Relaxed structures from a DFT study of an N vacancy near the interface of Si3N4 on the polar faces of Al0.25Ga0.75N

They can include metastable forms and reference structures, such as a clean host or a free molecule. Learned potentials proposed many of the starting structures, and made any amorphous part.

A periodic cell (Al20Ga55H21N145Si50, charge +2, net moment 1 μB), relaxed in r2SCAN:
291
Lattice="11.4786 0 0 -0.4415 11.4701 0 -0.3003 -0.2072 23.7841" pbc="T T T"
H 7.279 10.315 0.019
N 10.194 1.201 0.474
N 0.039 6.633 0.541
N 9.173 4.41 0.681
N 6.989 1.982 0.784
N 3.832 2.716 0.836
N 0.747 3.523 0.841
N 6.089 5.029 0.769
N 2.124 8.899 0.843
N 10.561 9.682 0.823
N 4.304 11.08 0.774
N 1.635 0.418 0.948
N 8.303 7.372 0.922
N 5.243 8.044 0.913
N 3.099 5.806 0.951
N 7.468 10.422 1.005
Ga 8.739 2.5 1.241
Ga 10.138 7.86 1.333
Al 9.248 10.969 1.313
Ga 6.537 0.278 1.421
Ga 3.359 0.894 1.436
Al 0.403 1.679 1.354
Ga 5.688 3.19 1.398
Ga 10.95 4.873 1.401
Ga 7.834 5.574 1.447
Ga 1.79 7.051 1.374
Al 0.838 10.189 1.412
Ga 2.577 4.098 1.457
Al 4.762 6.271 1.451
Ga 6.986 8.633 1.544
Ga 3.901 9.332 1.495
N 9.227 10.938 3.235
N 0.356 1.756 3.273
N 8.79 2.517 3.255
N 10.963 4.847 3.316
N 10.101 7.843 3.298
N 0.858 10.077 3.327
N 6.527 0.206 3.372
N 3.49 0.955 3.385
N 5.662 3.322 3.359
N 2.574 4.056 3.407
N 7.825 5.548 3.373
N 4.824 6.33 3.377
N 1.733 7.114 3.377
N 3.895 9.322 3.424
N 6.949 8.614 3.456
Ga 1.683 0.446 3.911
Ga 10.096 1.242 3.938
Ga 6.997 2.014 3.924
Ga 9.201 4.287 3.949
Al 3.041 5.83 3.918
Ga 10.546 9.65 3.926
Ga 3.902 2.754 3.981
Ga 0.803 3.518 3.961
Al 6.087 5.057 3.971
Ga -0.034 6.61 3.989
Ga 8.331 7.343 3.975
Al 5.215 8.08 4.011
Al 2.135 8.858 3.993
Ga 7.455 10.436 3.965
Ga 4.344 11.145 4.028
N 1.692 0.459 5.895
N 10.096 1.226 5.899
N 6.988 1.959 5.904
N 3.896 2.75 5.93
N 0.774 3.543 5.925
N 9.252 4.3 5.91
N 6.108 5.043 5.864
N 2.997 5.845 5.853
N 8.336 7.361 5.924
N 5.191 8.131 5.898
N 2.161 8.854 5.905
N 10.534 9.651 5.89
N 7.423 10.456 5.927
N -0.032 6.559 5.953
N 4.369 11.131 5.987
Al 6.546 0.216 6.522
Ga 0.385 1.736 6.549
Ga 8.76 2.497 6.504
Ga 5.669 3.257 6.523
Ga 2.57 4.05 6.509
Al 10.984 4.8 6.516
Ga 7.873 5.556 6.49
Ga 4.773 6.319 6.505
Al 1.721 7.096 6.486
Ga 10.114 7.874 6.523
Ga 6.975 8.647 6.495
Al 3.892 9.369 6.515
Ga 0.83 10.148 6.54
Ga 9.21 10.917 6.536
Ga 3.452 0.965 6.552
N 6.537 0.218 8.436
N 10.996 4.791 8.428
N 7.829 5.556 8.445
N 1.725 7.097 8.391
N 3.918 9.332 8.414
N 3.419 1.001 8.526
N 0.417 1.697 8.533
N 8.759 2.5 8.458
N 5.632 3.283 8.493
N 2.614 4.005 8.48
N 4.827 6.315 8.475
N 10.106 7.909 8.495
N 6.944 8.628 8.457
N 0.839 10.192 8.538
N 9.213 10.913 8.507
Ga 9.202 4.305 9.009
Al 6.101 5.03 9.035
Ga -0.034 6.598 9.005
Ga 8.308 7.363 8.987
Al 5.215 8.09 9.011
Ga 4.308 11.14 9.049
Ga 10.09 1.238 9.104
Ga 6.98 1.999 9.083
Al 3.9 2.754 9.089
Ga 0.851 3.507 9.113
Ga 3.027 5.808 9.071
Ga 2.154 8.863 9.099
Ga 7.424 10.416 9.074
Al 1.72 0.457 9.165
Ga 10.557 9.696 9.169
N 6.129 5.004 10.943
N 8.34 7.386 10.94
N 5.202 8.087 10.907
N 3.903 2.765 10.998
N 9.205 4.316 10.951
N 2.968 5.838 11.03
N -0.019 6.643 10.975
N 7.427 10.415 11.048
N 4.26 11.056 10.999
N 1.688 0.451 11.105
N 10.07 1.293 11.059
N 7.043 1.985 11.066
N 0.825 3.488 11.128
N 2.175 8.812 11.083
N 10.545 9.733 11.306
Ga 10.984 4.842 11.49
Ga 7.863 5.604 11.517
Ga 4.783 6.275 11.544
Ga 10.094 7.888 11.508
Ga 6.958 8.614 11.528
Ga 6.458 0.175 11.584
Al 8.786 2.577 11.571
Ga 5.668 3.227 11.624
Al 1.696 7.077 11.638
Al 3.927 9.281 11.581
Ga 3.483 0.974 11.701
Al 0.352 1.703 11.655
Ga 2.609 4.051 11.771
Ga 9.109 11.045 11.773
Ga 0.957 10.128 11.877
H 0.219 1.512 13.234
H 3.774 1.147 13.294
N 6.074 0.001 13.414
N 8.952 2.971 13.382
N 10.832 5.205 13.444
N 6.913 8.297 13.426
N 8.166 5.814 13.453
N 5.008 6.117 13.451
N 1.466 7.153 13.546
N 2.935 4.297 13.65
N 4.054 8.729 13.552
N 5.557 3.156 13.711
N 9.009 0.017 13.804
N 1.551 9.825 13.82
H 6.528 3.385 13.948
H -0.006 4.476 13.889
Si 9.187 4.566 13.94
H 4.295 9.669 13.918
Si 8.206 7.389 14.031
Si 5.429 7.634 14.049
Si 4.542 4.658 14.206
Si 0.011 6.66 14.205
H 0.436 2.632 14.287
Si 2.423 8.401 14.338
Si 5.547 1.343 14.421
H 9.306 11.002 14.364
Si 6.937 11.222 14.48
Si 8.82 1.741 14.565
N 0.53 3.407 14.963
N 7.231 1.417 15.114
Si 2.169 3.886 15.111
Si 0.888 10.614 15.116
N 1.504 0.816 15.373
N 10.662 10.635 15.531
N 9.219 4.349 15.6
N 8.513 7.928 15.639
N 3.361 2.735 15.693
N 4.636 0.458 15.763
N 10.081 1.84 15.765
N 5.705 7.669 15.751
N 6.582 10.204 15.775
N 4.696 4.84 15.933
N -0.372 6.797 15.861
Si 10.614 3.449 16.034
N 2.822 8.052 16.001
Si -0.123 0.8 16.141
Si 3.006 1.178 16.148
H 9.066 5.126 16.231
N 1.935 5.259 16.223
Si 7.035 8.637 16.287
N 1.291 10.024 16.746
Si 4.527 3.347 16.836
Si 9.817 7.603 16.752
Si 4.384 7.933 16.763
Si 5.26 10.883 16.785
H 6.417 2.08 16.922
Si 3.435 5.401 17.044
Si 0.508 5.717 17.048
Si -0.358 10.204 17.162
N 4.251 9.578 17.387
N 11.076 4.199 17.469
Si 2.514 9.173 17.469
N 5.682 2.369 17.573
H 6.813 6.04 17.667
N 2.576 1.362 17.787
N 10.302 8.917 17.785
N -0.152 0.318 17.858
N 9.392 6.434 17.907
N 4.05 6.703 17.945
N 6.847 0.131 18.025
N 3.469 4.01 18.036
N 7.106 8.773 17.99
H 2.038 0.62 18.21
N 0.601 6.747 18.435
H 8.715 2.138 18.56
Si 7.921 5.988 18.635
Si 7.371 10.373 18.734
Si 2.663 2.738 18.797
Si 10.054 3.877 18.925
Si 5.902 1.287 19.013
N 9.641 2.202 18.974
N 8.355 4.431 19.187
Si 10.558 6.51 19.22
N 2.1 8.849 19.188
Si 10.36 0.684 19.289
N 8.978 10.671 19.352
Si 10.103 9.297 19.503
Si 6.501 8.128 19.568
Si 4.274 6.277 19.678
N 4.971 -0.062 19.801
N 1.292 3.03 19.826
Si 1.601 7.271 19.807
N 10.927 4.98 19.925
N 3.82 2.303 19.963
N 5.42 4.904 20.006
N 2.56 5.862 20.123
N 7.498 6.861 20.082
N 4.892 7.926 20.11
N 6.403 2.483 20.225
N 9.889 7.766 20.155
N 6.637 9.756 20.161
Si 7.108 4.052 20.297
N 2.136 0.323 20.359
N -0.033 9.89 20.446
Si 1.715 10.069 20.44
Si 1.124 4.654 20.48
Si 3.771 0.744 20.65
Si 4.894 3.373 20.613
Si 4.777 9.741 20.655
Si 1.122 1.597 20.916
N 10.984 0.933 20.998
H -0.394 10.703 20.965
Si 8.69 7.369 21.322
N 0.696 7.37 21.409
H 0.157 8.235 21.372
N 3.134 9.88 21.525
Si 7.256 10.096 21.769
N 8.363 0.284 22.007
N 7.345 4.33 22.031
N 0.768 4.832 22.185
N 9.545 6.031 22.211
N 8.203 8.746 22.161
H 7.558 0.829 22.339
N 4.07 0.945 22.326
N 4.504 3.651 22.265
N 5.527 10.15 22.252
Si 9.8 1.257 22.382
N 1.665 2.299 22.397
N 10.105 3.037 22.375
H 5.465 6.144 22.391
Si -0.167 6.245 22.509
Si 8.954 4.405 22.691
Si 5.76 4.755 22.802
Si 4.048 10.831 22.811
Si 3.421 2.415 22.901
Si 0.366 3.351 22.902
H 1.9 8.673 23.605
H 10.212 9.452 23.582
H 7.945 7.319 23.694
H 4.973 7.894 23.676

A periodic cell (Al20Ga55H21N145Si50, charge +3), relaxed in r2SCAN:
291
Lattice="11.4786 0 0 -0.4415 11.4701 0 -0.3003 -0.2072 23.7841" pbc="T T T"
H 7.291 10.316 0.02
N 10.19 1.198 0.476
N 0.036 6.634 0.543
N 9.169 4.409 0.681
N 6.987 1.984 0.779
N 3.831 2.717 0.835
N 0.743 3.523 0.844
N 6.086 5.03 0.767
N 2.123 8.901 0.844
N 10.56 9.683 0.825
N 4.302 11.083 0.772
N 1.634 0.419 0.948
N 3.098 5.808 0.949
N 8.303 7.374 0.923
N 5.244 8.046 0.912
N 7.468 10.423 1.008
Ga 8.735 2.501 1.244
Ga 10.137 7.862 1.337
Al 9.248 10.968 1.319
Ga 6.536 0.28 1.418
Ga 3.358 0.896 1.437
Al 0.402 1.679 1.356
Ga 5.687 3.191 1.398
Ga 10.946 4.874 1.403
Ga 7.832 5.577 1.446
Al 4.761 6.274 1.449
Ga 1.79 7.053 1.373
Al 0.838 10.19 1.413
Ga 2.577 4.099 1.455
Ga 6.985 8.634 1.546
Ga 3.901 9.333 1.492
N 9.23 10.942 3.24
N 0.357 1.759 3.273
N 8.791 2.52 3.254
N 10.965 4.852 3.318
N 10.103 7.848 3.302
N 0.859 10.082 3.329
N 6.53 0.212 3.37
N 3.493 0.96 3.385
N 5.665 3.326 3.358
N 2.577 4.059 3.405
N 7.828 5.554 3.373
N 4.827 6.334 3.374
N 1.735 7.117 3.377
N 3.9 9.327 3.421
N 6.952 8.617 3.459
Ga 1.686 0.452 3.906
Ga 10.098 1.249 3.936
Ga 6.999 2.019 3.922
Ga 9.202 4.29 3.945
Al 3.045 5.833 3.911
Ga 10.548 9.654 3.927
Ga 3.906 2.759 3.978
Ga 0.807 3.521 3.956
Al 6.089 5.062 3.968
Ga -0.031 6.615 3.987
Ga 8.334 7.347 3.975
Al 5.217 8.084 4.007
Al 2.14 8.863 3.987
Ga 7.456 10.441 3.96
Ga 4.347 11.15 4.025
N 3.006 5.85 5.848
N 1.699 0.47 5.891
N 10.102 1.237 5.899
N 6.996 1.967 5.904
N 3.903 2.759 5.93
N 0.782 3.548 5.92
N 9.257 4.306 5.906
N 6.115 5.05 5.863
N 8.342 7.367 5.932
N 5.196 8.138 5.896
N 2.17 8.863 5.899
N 10.54 9.657 5.899
N 7.426 10.465 5.925
N -0.027 6.567 5.958
N 4.376 11.14 5.987
Al 6.553 0.226 6.519
Ga 3.46 0.974 6.543
Ga 0.392 1.744 6.543
Ga 8.766 2.507 6.503
Ga 5.677 3.264 6.519
Ga 2.576 4.057 6.503
Al 10.99 4.802 6.503
Ga 7.879 5.558 6.484
Ga 4.78 6.326 6.498
Al 1.735 7.105 6.47
Ga 10.12 7.879 6.522
Ga 6.977 8.656 6.484
Al 3.899 9.379 6.508
Ga 0.843 10.158 6.524
Ga 9.211 10.93 6.523
N 6.549 0.231 8.437
N 11.007 4.79 8.414
N 7.84 5.557 8.445
N 1.749 7.11 8.374
N 3.927 9.346 8.412
N 3.431 1.014 8.522
N 0.426 1.705 8.534
N 8.769 2.517 8.463
N 5.644 3.292 8.494
N 2.621 4.014 8.48
N 4.84 6.325 8.473
N 10.117 7.915 8.527
N 6.947 8.641 8.451
N 0.858 10.208 8.527
N 9.214 10.933 8.498
Ga 9.221 4.317 9.015
Al 6.11 5.038 9.029
Ga 0.005 6.581 8.966
Ga 8.29 7.365 8.963
Al 5.219 8.102 9.004
Ga 4.319 11.155 9.036
Ga 10.098 1.254 9.1
Ga 6.994 2.012 9.084
Al 3.912 2.765 9.078
Ga 0.857 3.515 9.111
Ga 3.041 5.817 9.059
Ga 2.164 8.874 9.088
Ga 10.574 9.738 9.116
Ga 7.429 10.426 9.068
Al 1.735 0.472 9.156
N 6.141 5.022 10.944
N 0.025 6.643 10.937
N 8.342 7.395 10.938
N 5.209 8.104 10.905
N 3.92 2.776 10.993
N 9.235 4.337 10.963
N 2.978 5.848 11.02
N 7.437 10.419 11.048
N 4.274 11.075 10.992
N 1.708 0.465 11.107
N 10.083 1.301 11.058
N 7.064 1.999 11.077
N 0.831 3.497 11.134
N 2.184 8.829 11.076
Ga 10.132 7.905 11.221
N 10.556 9.746 11.299
Ga 11.014 4.871 11.541
Ga 7.88 5.609 11.504
Ga 4.789 6.29 11.53
Ga 6.965 8.622 11.526
Ga 6.474 0.187 11.581
Al 0.363 1.71 11.646
Al 8.812 2.597 11.578
Ga 5.687 3.243 11.619
Al 1.716 7.095 11.634
Al 3.932 9.303 11.564
Ga 3.506 0.99 11.673
Ga 2.617 4.059 11.737
Ga 9.115 11.054 11.762
Ga 0.964 10.14 11.869
H 0.236 1.474 13.226
H 3.878 1.192 13.306
N 6.065 -0.024 13.406
N 9.009 3.001 13.39
N 10.833 5.322 13.45
N 4.966 6.145 13.45
N 6.854 8.292 13.429
N 8.168 5.812 13.45
N 1.514 7.181 13.543
N 4.03 8.783 13.549
N 2.929 4.28 13.626
N 5.552 3.184 13.697
N 9 0.035 13.8
N 1.53 9.857 13.821
Si 9.27 4.612 13.929
H 4.298 9.725 13.896
H 6.519 3.396 13.964
Si 5.352 7.671 14.043
H 0.206 4.062 14.12
Si 4.535 4.668 14.18
Si 7.955 7.276 14.154
H 0.477 2.469 14.318
Si 0.255 6.445 14.328
Si 2.417 8.445 14.337
Si 5.485 1.329 14.377
H 9.293 11.018 14.36
Si 8.802 1.759 14.547
Si 6.926 11.244 14.479
N 0.509 3.368 14.85
N 7.205 1.44 15.078
Si 2.209 3.849 15.085
Si 0.856 10.629 15.119
N 1.453 0.835 15.398
N 9.228 4.374 15.596
N 8.5 7.906 15.634
N 10.637 10.616 15.553
N 3.343 2.702 15.689
N 5.697 7.678 15.742
N 4.611 0.44 15.758
N 10.058 1.829 15.781
N 6.58 10.22 15.775
N 4.652 4.832 15.911
N -0.344 6.772 15.889
N 2.811 8.05 15.998
Si 10.556 3.427 16.062
Si -0.172 0.768 16.186
Si 2.981 1.15 16.164
H 9.107 5.147 16.241
N 1.882 5.241 16.153
Si 7.022 8.661 16.298
Si 9.825 7.579 16.749
N 1.293 10.035 16.744
Si 4.498 3.345 16.833
Si 4.372 7.929 16.766
Si 5.247 10.886 16.787
H 6.39 2.092 16.916
Si 3.4 5.408 17.014
Si 0.487 5.687 17.078
Si -0.355 10.18 17.18
N 4.246 9.573 17.386
N -0.386 4.146 17.477
Si 2.508 9.172 17.474
N 5.651 2.368 17.568
H 6.82 6.027 17.652
N 2.554 1.354 17.796
N 10.301 8.89 17.786
N -0.167 0.292 17.884
N 9.4 6.406 17.9
N 4.021 6.692 17.933
N 6.834 0.134 18.025
N 3.407 4.014 18.003
N 7.1 8.771 17.991
H 2.033 0.611 18.236
N 0.607 6.716 18.451
H 8.676 2.119 18.639
Si 7.92 5.972 18.632
Si 7.354 10.372 18.74
Si 2.64 2.734 18.801
Si 5.878 1.285 19.014
N 9.629 2.177 18.986
Si 10.043 3.847 18.951
N 8.35 4.414 19.186
Si 10.555 6.491 19.232
N 2.085 8.84 19.185
Si 10.347 0.661 19.317
N 8.964 10.65 19.359
Si 10.09 9.279 19.509
Si 6.492 8.118 19.572
Si 4.264 6.262 19.675
N 4.954 -0.07 19.794
N 1.28 3.02 19.836
Si 1.601 7.26 19.822
N 3.821 2.298 19.941
N 10.921 4.96 19.927
N 5.41 4.891 19.985
N 2.559 5.851 20.133
N 7.492 6.848 20.072
N 4.88 7.913 20.098
N 6.396 2.474 20.222
N 9.88 7.747 20.154
N 6.619 9.747 20.16
Si 7.1 4.042 20.298
N 2.124 0.317 20.358
N -0.044 9.877 20.443
Si 1.705 10.062 20.443
Si 1.12 4.643 20.493
Si 3.758 0.741 20.645
Si 4.886 3.367 20.612
Si 4.763 9.735 20.655
Si 1.111 1.585 20.929
N 10.975 0.914 21.014
H -0.408 10.684 20.972
Si 8.681 7.354 21.325
N 0.689 7.361 21.41
H 0.151 8.227 21.37
N 3.123 9.873 21.523
Si 7.243 10.089 21.77
N 8.353 0.275 22.009
N 7.337 4.326 22.027
N 0.76 4.827 22.191
N 9.539 6.022 22.21
N 8.19 8.736 22.152
N 5.514 10.143 22.249
H 7.547 0.821 22.341
N 4.062 0.944 22.318
N 4.495 3.648 22.26
Si 9.79 1.248 22.397
N 1.658 2.294 22.401
N 10.097 3.029 22.374
H 5.454 6.137 22.379
Si -0.174 6.24 22.518
Si 8.947 4.398 22.693
Si 5.752 4.753 22.802
Si 4.04 10.83 22.811
Si 3.416 2.412 22.903
Si 0.357 3.345 22.908
H 1.899 8.675 23.606
H 10.214 9.454 23.584
H 7.944 7.322 23.696
H 4.976 7.897 23.675

A periodic cell (Al20Ga55H21N145Si50, charge +2, net moment 1 μB), relaxed in r2SCAN:
291
Lattice="11.4786 0 0 -0.4415 11.4701 0 -0.3003 -0.2072 23.7841" pbc="T T T"
H 7.321 10.302 0.016
N 10.199 1.193 0.478
N 0.041 6.628 0.555
N 9.174 4.403 0.682
N 6.996 1.98 0.78
N 3.84 2.713 0.831
N 6.093 5.027 0.766
N 2.131 8.895 0.845
N 10.569 9.677 0.828
N 4.308 11.084 0.758
N 1.641 0.414 0.948
N 0.749 3.515 0.85
N 8.31 7.369 0.928
N 5.25 8.042 0.913
N 3.105 5.802 0.95
N 7.478 10.418 1.006
Ga 8.745 2.494 1.249
Ga 10.144 7.857 1.346
Al 9.258 10.964 1.324
Ga 6.545 0.274 1.414
Ga 3.365 0.892 1.438
Al 0.409 1.672 1.364
Ga 5.696 3.186 1.4
Ga 10.951 4.867 1.411
Ga 1.798 7.048 1.382
Al 0.847 10.185 1.418
Ga 2.584 4.095 1.462
Ga 7.84 5.571 1.451
Al 4.767 6.27 1.454
Ga 6.993 8.63 1.549
Ga 3.909 9.334 1.49
N 9.24 10.935 3.242
N 0.368 1.751 3.281
N 8.802 2.513 3.259
N 10.974 4.844 3.322
N 10.113 7.841 3.305
N 0.871 10.074 3.332
N 6.54 0.204 3.367
N 3.503 0.953 3.386
N 5.675 3.32 3.359
N 2.587 4.054 3.412
N 7.837 5.545 3.376
N 4.835 6.327 3.378
N 1.746 7.111 3.381
N 3.908 9.321 3.421
N 6.961 8.612 3.46
Ga 1.697 0.442 3.92
Ga 10.108 1.24 3.947
Ga 7.01 2.011 3.928
Al 3.053 5.828 3.927
Ga 10.56 9.648 3.937
Ga 3.916 2.752 3.986
Ga 0.815 3.515 3.969
Ga 9.213 4.284 3.957
Al 6.1 5.055 3.976
Ga -0.02 6.608 3.997
Ga 8.344 7.341 3.982
Al 5.227 8.078 4.013
Al 2.149 8.855 3.999
Ga 7.468 10.434 3.969
Ga 4.359 11.143 4.03
N 1.71 0.456 5.901
N 10.113 1.225 5.907
N 7.009 1.958 5.907
N 3.916 2.749 5.935
N 0.791 3.543 5.932
N 9.273 4.3 5.915
N 6.127 5.042 5.867
N 3.013 5.845 5.861
N 8.354 7.358 5.929
N 5.207 8.129 5.9
N 2.179 8.852 5.91
N 10.553 9.649 5.897
N 7.441 10.456 5.929
N -0.014 6.559 5.957
N 4.389 11.13 5.989
Al 6.567 0.216 6.529
Ga 8.78 2.499 6.515
Ga 5.691 3.256 6.53
Ga 2.589 4.048 6.516
Al 11.003 4.805 6.528
Ga 7.893 5.553 6.499
Ga 4.793 6.317 6.511
Al 1.736 7.096 6.499
Ga 10.133 7.872 6.535
Ga 6.993 8.645 6.497
Al 3.909 9.368 6.52
Ga 9.229 10.915 6.545
Ga 3.472 0.962 6.555
Ga 0.403 1.734 6.556
Ga 0.848 10.144 6.552
N 6.563 0.222 8.442
N 11.023 4.802 8.44
N 1.739 7.097 8.405
N 3.94 9.332 8.417
N 3.444 0.999 8.527
N 0.44 1.695 8.538
N 8.787 2.506 8.47
N 5.662 3.283 8.5
N 2.637 4.002 8.486
N 7.858 5.55 8.451
N 4.852 6.311 8.48
N 10.129 7.909 8.499
N 6.966 8.628 8.454
N 0.861 10.188 8.549
N 9.238 10.911 8.514
Ga 9.238 4.31 9.034
Al 6.134 5.031 9.045
Ga -0.019 6.609 9.048
Ga 8.331 7.362 8.992
Al 5.239 8.089 9.011
Ga 4.335 11.139 9.05
Ga 10.113 1.236 9.112
Ga 7.012 2.002 9.096
Al 3.928 2.752 9.085
Ga 0.868 3.509 9.115
Ga 3.046 5.809 9.073
Ga 2.178 8.86 9.114
Ga 7.448 10.413 9.078
Al 1.744 0.454 9.167
Ga 10.577 9.688 9.191
N 8.351 7.383 10.924
N 5.225 8.087 10.902
N 3.941 2.759 10.994
N 9.264 4.325 10.977
N 6.171 5.008 10.956
N 2.987 5.835 11.029
N -0.008 6.673 11.027
N 7.454 10.414 11.049
N 4.294 11.058 11
N 1.723 0.451 11.11
N 10.098 1.293 11.065
N 7.085 1.992 11.086
N 0.846 3.485 11.124
N 2.209 8.809 11.098
N 10.571 9.736 11.311
Ga 11.041 4.872 11.542
Ga 7.914 5.606 11.547
Ga 4.809 6.277 11.533
Ga 6.981 8.608 11.528
Ga 6.494 0.176 11.586
Al 8.836 2.59 11.597
Ga 5.705 3.233 11.624
Ga 10.074 7.899 11.601
Al 3.963 9.283 11.586
Ga 3.519 0.971 11.692
Al 0.38 1.698 11.65
Ga 2.63 4.039 11.723
Al 1.721 7.079 11.681
Ga 9.136 11.043 11.774
Ga 0.983 10.122 11.879
H 0.253 1.478 13.228
H 3.851 1.162 13.301
N 6.09 -0.014 13.413
N 9.038 2.987 13.409
N 5.011 6.107 13.443
N 6.954 8.271 13.419
N 11.056 5.139 13.548
N 8.325 5.839 13.454
N 2.913 4.239 13.619
N 1.635 7.128 13.58
N 4.137 8.748 13.557
N 5.558 3.166 13.714
N 9.024 0.021 13.805
H 0.063 4.257 13.792
N 1.601 9.814 13.815
H 4.413 9.688 13.901
H 6.522 3.407 13.971
Si 9.322 4.59 13.975
Si 8.357 7.464 13.954
Si 5.489 7.613 14.046
Si 4.52 4.651 14.168
Si 2.517 8.417 14.316
Si 5.541 1.332 14.405
H 0.418 2.455 14.357
H 9.315 10.998 14.362
Si 6.954 11.226 14.479
Si 8.833 1.745 14.572
Si 0.63 6.255 14.585
N 0.553 3.211 15.048
Si 2.171 3.727 15.049
N 7.233 1.428 15.097
Si 0.912 10.558 15.121
N 1.531 0.752 15.383
N 10.688 10.586 15.547
N 9.274 4.327 15.633
N 8.575 7.938 15.623
N 3.381 2.677 15.671
N 4.655 0.431 15.771
N 10.059 1.774 15.816
N 5.755 7.645 15.754
N 6.609 10.197 15.77
N 4.602 4.859 15.894
N -0.316 6.748 15.931
N 1.766 5.296 15.988
N 2.864 8.006 15.994
Si -0.108 0.754 16.149
Si 10.623 3.371 16.08
Si 3.025 1.123 16.161
H 9.135 5.104 16.267
Si 7.09 8.624 16.265
Si 9.856 7.587 16.741
Si 4.453 3.384 16.832
Si 4.429 7.922 16.754
N 1.325 9.975 16.756
Si 5.284 10.866 16.777
H 6.354 2.158 16.913
Si 3.332 5.471 16.929
Si 0.419 5.657 17.135
Si -0.321 10.168 17.18
N 4.279 9.558 17.386
N 11.088 4.125 17.524
Si 2.547 9.128 17.486
N 5.615 2.411 17.579
H 6.836 6.031 17.65
N 2.557 1.363 17.783
N 10.343 8.882 17.807
N -0.129 0.284 17.873
N 3.27 4.062 17.927
N 9.421 6.417 17.912
N 3.998 6.692 17.92
N 6.855 0.146 18.015
N 7.132 8.772 17.977
H 2.033 0.618 18.217
H 8.732 2.092 18.537
N 0.623 6.689 18.494
Si 7.937 5.975 18.627
Si 7.377 10.373 18.723
Si 2.596 2.754 18.777
Si 5.892 1.293 18.993
N 9.631 2.164 19.006
Si 10.044 3.837 18.974
N 8.351 4.41 19.182
N 2.105 8.825 19.201
Si 10.372 0.654 19.302
Si 10.555 6.495 19.258
N 8.984 10.649 19.355
Si 6.509 8.122 19.549
Si 10.113 9.279 19.508
Si 4.262 6.263 19.655
N 4.955 -0.048 19.773
N 1.252 3.018 19.839
N 3.789 2.344 19.923
Si 1.615 7.253 19.852
N 5.406 4.893 19.961
N 10.905 4.96 19.958
N 7.502 6.85 20.069
N 4.894 7.915 20.074
N 6.627 9.755 20.143
N 6.383 2.476 20.216
N 2.574 5.848 20.163
N 9.89 7.757 20.177
Si 7.099 4.04 20.287
N 2.133 0.323 20.352
Si 1.72 10.065 20.439
Si 1.111 4.642 20.504
N -0.025 9.875 20.455
Si 3.762 0.775 20.616
Si 4.878 3.38 20.601
Si 4.772 9.743 20.636
Si 1.114 1.583 20.93
N 10.984 0.909 21.016
H -0.39 10.679 20.985
Si 8.679 7.359 21.329
N 0.697 7.361 21.437
H 0.164 8.23 21.392
N 3.136 9.873 21.516
Si 7.246 10.094 21.757
N 8.36 0.276 22.009
N 7.34 4.322 22.021
N 0.761 4.825 22.205
N 9.537 6.026 22.224
N 8.18 8.738 22.157
N 5.521 10.156 22.231
H 7.556 0.821 22.344
N 4.071 0.955 22.296
N 4.5 3.655 22.255
Si 9.798 1.244 22.391
N 1.664 2.295 22.401
N 10.102 3.026 22.378
H 5.468 6.135 22.376
Si -0.173 6.239 22.531
Si 8.95 4.396 22.693
Si 5.76 4.75 22.801
Si 4.046 10.839 22.792
Si 3.422 2.416 22.898
Si 0.361 3.34 22.915
H 1.903 8.667 23.607
H 10.223 9.449 23.588
H 7.953 7.315 23.701
H 4.983 7.89 23.676
